Relaxed point defects in InSbCd3Te3 (R3m)

Each is one defect in a periodic cell, named by the atoms that it adds and removes. Nearby atoms may have rearranged, and its site needn't be the most stable one. Unless it was free, the lattice is the bulk crystal's, which may come from another functional.

One Te vacancy (Cd24In8Sb8Te23), relaxed in r2SCAN+rVV10:
63
Lattice="9.2465 -5.3385 -7.512 9.2465 5.3385 7.512 18.493 -10.6769 7.512" pbc="T T T"
Te 13.856 -5.282 -4.669
Cd 9.193 -2.816 -3.824
In 4.643 -2.635 -3.665
In 13.782 -2.618 -3.593
Te 16.226 -6.701 -1.052
Te 11.553 -6.657 -0.951
Te 9.266 -2.573 -1.003
Sb 4.713 -2.717 -0.899
Sb 13.905 -2.69 -0.84
Cd 18.574 -8.068 -0.119
Cd 16.202 -4.016 -0.099
Cd 11.575 -3.926 -0.061
Cd 13.81 -0.054 -0.061
Cd 7.03 -3.976 -0.045
In 13.887 -7.909 0.093
Cd 4.138 -0.268 0.101
In 18.416 -0.064 0.093
In 23.218 -8.067 0.311
Sb 9.159 0.05 2.347
Te 30.008 -11.987 2.844
Sb 13.943 -7.961 2.85
Te 18.573 -7.99 2.758
Te 20.829 -4.082 2.758
Te 6.952 -4.012 2.805
Te 11.508 -4.004 2.8
Te 16.23 -4.032 2.769
Sb 18.489 -0.086 2.85
Te 13.845 0.044 2.8
Te 25.429 -11.964 2.851
Te 27.699 -8.032 2.851
Sb 23.433 -8.191 3.133
Cd 11.361 -1.221 3.51
Cd 20.964 -9.287 3.646
Cd 23.148 -5.504 3.646
Cd 7.089 -1.242 3.587
Cd 9.243 2.489 3.587
Cd 16.202 -9.286 3.703
Cd 13.867 -5.345 3.703
Cd 20.766 -1.381 3.703
Cd 16.185 -1.329 3.703
In 27.72 -5.372 3.847
In 18.517 -5.352 3.869
Cd 25.714 -9.508 4.484
Te 29.978 -9.408 6.509
Te 20.67 -9.312 6.524
Te 23.023 -5.237 6.524
Te 11.684 -1.408 6.496
Te 9.293 2.644 6.46
Sb 27.826 -5.392 6.613
Te 13.87 -5.308 6.572
Sb 18.487 -5.335 6.629
Te 16.155 -1.35 6.572
In 27.189 -10.359 6.971
Cd 11.651 1.294 7.393
Cd 30.075 -6.77 7.467
Cd 16.221 -6.631 7.489
Cd 20.731 -6.631 7.534
Cd 18.477 -2.724 7.489
Cd 25.417 -6.119 7.613
Te 30.067 -6.684 10.317
Te 25.372 -6.69 10.355
Cd 20.905 -3.884 11.2
Te 25.411 -4.007 14.073
